Relaxed structures: P63/mmc Ti2AlN(0001) on Fd-3m LuIr2(111)

3 cells of Ti2AlN(0001) on 1 of LuIr2(111), with [01-10] along [10-1]; the film is strained by +2.0% and +2.0% in the plane and −1.0% along its normal. The learned potential PET-MAD placed the film on the substrate, for up to three pairs of terminations. DFT then relaxed up to 6 Å on each side of the interface, with the rest of the substrate held and the rest of the film rigid, and the same atoms of each slab alone.

The interface (6 Al, 12 Ir, 6 Lu, 6 N and 12 Ti atoms), relaxed in r2SCAN+rVV10:
42
Lattice="5.2542 0 0 -2.6271 4.5503 0 0 0 38.4" pbc="T T F"
Lu 2.626 1.516 7.045
Ir 2.627 4.546 7.372
Lu 0.004 3.032 8.133
Ir 1.3 0.749 9.597
Ir 3.959 0.743 9.595
Ir 2.638 3.048 9.589
Lu 0.001 3.032 11.277
Ir 2.628 1.517 11.721
Lu 0 0 12.275
Ir 2.616 0.015 13.887
Ir 1.318 2.276 13.886
Ir 3.928 2.28 13.886
Lu -0.006 0.011 15.45
Ir 0.006 3.042 16.006
Lu 2.629 1.527 16.668
Ir 0.169 1.504 18.123
Ir -1.408 3.667 18.126
Ir 1.253 3.952 18.125
Ti 2.635 1.529 20.059
Ti 0.009 3.044 20.228
Ti 0.008 0.012 20.285
N 1.775 0.032 21.36
N 4.363 1.531 21.361
N 1.771 3.024 21.36
Ti 3.501 0.021 22.502
Ti 0.9 1.534 22.501
Ti -1.743 3.032 22.503
Al 0.011 0.013 24.716
Al 2.638 1.53 24.716
Al 0.01 3.047 24.716
Ti 3.513 0.012 26.906
Ti 0.886 1.529 26.906
Ti -1.741 3.045 26.906
N 1.762 0.012 28.039
N -0.865 1.528 28.039
N 1.762 3.045 28.039
Ti 0.012 0.009 29.193
Ti 2.639 1.526 29.193
Ti 0.012 3.043 29.193
Al 3.524 0.007 31.406
Al 0.897 1.524 31.406
Al -1.73 3.041 31.406

The strained slab of P63/mmc Ti2AlN(0001) alone (6 Al, 6 N and 12 Ti atoms), relaxed in r2SCAN+rVV10:
24
Lattice="5.2542 0 0 -2.6271 4.5503 0 0 0 25.6" pbc="T T F"
Ti 0.026 0.016 7.208
Ti 2.653 1.533 7.208
Ti 0.026 3.049 7.208
N 1.776 0.014 8.31
N -0.851 1.531 8.309
N 1.776 3.048 8.31
Ti 3.528 0.014 9.457
Ti 0.9 1.531 9.457
Ti -1.727 3.047 9.457
Al 0.026 0.017 11.682
Al 2.653 1.534 11.682
Al 0.026 3.051 11.682
Ti 3.529 0.016 13.872
Ti 0.902 1.533 13.872
Ti -1.726 3.049 13.872
N 1.778 0.016 15.005
N -0.849 1.533 15.005
N 1.778 3.049 15.005
Ti 0.028 0.014 16.159
Ti 2.655 1.53 16.159
Ti 0.028 3.047 16.159
Al 3.54 0.011 18.372
Al 0.913 1.528 18.372
Al -1.714 3.045 18.372

The interface (6 Al, 12 Ir, 6 Lu, 6 N and 12 Ti atoms), relaxed in r2SCAN+rVV10:
42
Lattice="5.2542 0 0 -2.6271 4.5503 0 0 0 38.4" pbc="T T F"
Lu 2.626 1.516 7.144
Ir 2.627 4.546 7.471
Lu 0.004 3.032 8.232
Ir 1.3 0.749 9.695
Ir 3.959 0.743 9.694
Ir 2.638 3.048 9.688
Lu 0.001 3.032 11.376
Ir 2.628 1.517 11.819
Lu 0 0 12.374
Ir 2.622 0.008 13.978
Ir 1.313 2.264 13.986
Ir 3.918 2.286 13.988
Lu 5.244 0.005 15.597
Ir 0.002 3.031 16.094
Lu 2.625 1.521 16.669
Ir 0.314 1.514 18.23
Ir -1.481 3.529 18.223
Ir 1.156 4.075 18.23
Al 2.624 1.524 19.708
Al -0.008 3.035 20.207
Al 2.619 4.548 20.247
Ti 3.49 0.014 22.345
Ti 0.886 1.517 22.344
Ti 3.49 3.022 22.346
N -0.868 1.518 23.484
N 1.742 3.046 23.484
N -0.889 4.544 23.486
Ti 5.247 0.001 24.63
Ti 2.621 1.517 24.63
Ti -0.006 3.034 24.633
Al 0.87 1.516 26.841
Al 3.497 3.033 26.841
Al 0.87 4.55 26.841
Ti 2.618 1.516 29.057
Ti -0.009 3.033 29.057
Ti 2.618 4.55 29.057
N 1.742 0.001 30.174
N 4.369 1.517 30.174
N 1.742 3.034 30.174
Ti 0.866 1.514 31.297
Ti 3.493 3.03 31.297
Ti 0.866 4.547 31.297

The strained slab of P63/mmc Ti2AlN(0001) alone (6 Al, 6 N and 12 Ti atoms), relaxed in r2SCAN+rVV10:
24
Lattice="5.2542 0 0 -2.6271 4.5503 0 0 0 25.6" pbc="T T F"
Al -0.001 0.004 7.207
Al 2.625 1.521 7.207
Al -0.001 3.037 7.207
Ti 3.5 0.003 9.404
Ti 0.873 1.52 9.404
Ti 3.5 3.037 9.404
N 1.748 0 10.57
N 4.375 1.517 10.57
N 1.748 3.034 10.57
Ti 2.622 1.513 11.712
Ti -0.006 3.03 11.712
Ti 2.621 4.546 11.712
Al 0.872 1.515 13.918
Al 3.499 3.031 13.918
Al 0.872 4.548 13.918
Ti 2.621 1.514 16.134
Ti -0.007 3.031 16.134
Ti 2.621 4.548 16.134
N 4.371 1.516 17.251
N 1.744 3.033 17.251
N -0.883 4.549 17.251
Ti 0.868 1.512 18.374
Ti 3.495 3.029 18.374
Ti 0.868 4.546 18.374
